Relaxed surfaces of Hg3Y2Na2 (P4/mmm)

Miller indices refer to the conventional cell with roughly a = 3.7 Å, c = 26.9 Å. A slab's termination, or an adsorbate's site, needn't be the most stable one. Unless it was free, the lattice is the bulk crystal's, which may come from another functional.

A (105) slab (24 Hg, 16 Na and 16 Y atoms), relaxed in r2SCAN+rVV10 with the first 22 atoms held:
56
Lattice="3.6878 0 0 0 32.6171 0 0 0 27.6421" pbc="T T F"
Na 1.844 9.474 11.718
Na 0 6.299 11.777
Y 1.844 22.673 11.822
Hg 1.844 3.8 12.3
Hg 0 20.108 12.3
Na 0 1.301 12.823
Y 1.844 17.544 12.778
Na 1.844 30.743 12.882
Hg 0 14.997 13.268
Hg 0 28.18 13.361
Y 1.844 12.416 13.734
Y 1.844 25.717 13.908
Hg 0 9.952 14.281
Hg 0 23.135 14.374
Na 0 4.214 14.819
Na 1.844 7.389 14.76
Y 1.844 20.588 14.864
Hg 1.844 1.715 15.342
Hg 0 18.024 15.342
Y 1.844 15.459 15.82
Na 1.844 28.658 15.924
Na 0 31.833 15.865
Y 1.844 16.497 7.797
Hg 0 14.164 8.303
Hg 0 27.19 8.433
Na 0 7.898 8.616
Na 1.844 11.576 8.632
Y 1.844 24.695 8.724
Hg 0 22.284 9.342
Hg 1.844 5.472 9.538
Na 1.844 32.357 9.484
Na 0 3.009 9.729
Y 1.844 19.775 9.685
Hg 0 17.288 10.117
Hg 0 30.084 10.337
Y 1.844 14.552 10.751
Y 1.844 27.727 10.869
Hg 0 12.081 11.244
Hg 0 25.149 11.277
Hg 0 12.983 16.365
Hg 0 26.051 16.398
Y 1.844 10.405 16.773
Y 1.844 23.58 16.891
Hg 0 8.048 17.305
Hg 0 20.844 17.525
Na 0 2.506 17.913
Y 1.844 18.357 17.957
Hg 1.844 0.043 18.104
Na 1.844 5.775 18.158
Hg 0 15.848 18.3
Y 1.844 13.437 18.918
Na 1.844 26.556 19.01
Na 0 30.234 19.026
Hg 0 10.942 19.209
Hg 0 23.968 19.339
Y 1.844 21.635 19.845

A (101) slab (18 Hg, 12 Na and 12 Y atoms), relaxed in r2SCAN+rVV10 with the first 16 atoms held:
42
Lattice="3.6878 0 0 0 27.1565 0 0 0 26.6556" pbc="T T F"
Hg 0 18.964 11.304
Na 1.844 8.266 11.698
Hg 0 22.52 11.791
Hg 1.844 12.577 12.289
Hg 0 26.155 12.289
Hg 0 2.633 12.787
Na 1.844 16.887 12.88
Hg 0 6.189 13.275
Y 1.844 20.421 13.364
Na 0 10.576 13.876
Y 1.844 24.076 13.865
Y 1.844 0.576 14.367
Na 0 14.076 14.356
Y 1.844 4.232 14.868
Hg 0 18.464 14.957
Na 1.844 7.765 15.352
Hg 0 19.774 7.543
Hg 0 23.021 8.276
Na 0 9.156 8.396
Hg 0 26.617 8.679
Na 1.844 17.435 9.112
Hg 0 3.152 9.256
Hg 0 6.396 9.478
Y 1.844 20.904 9.699
Hg 1.844 11.036 9.944
Na 0 13.83 10.137
Y 1.844 24.63 10.171
Y 1.844 1.049 10.643
Y 1.844 4.72 11.233
Hg 0 22.044 15.522
Hg 1.844 12.074 15.891
Hg 0 25.636 16.113
Hg 0 2.087 16.498
Na 1.844 16.418 16.513
Y 1.844 19.983 16.854
Hg 0 5.672 16.977
Y 1.844 23.575 17.408
Na 0 10.132 17.495
Y 1.844 0.106 17.919
Na 0 13.523 17.952
Y 1.844 3.693 18.368
Na 1.844 7.232 18.929
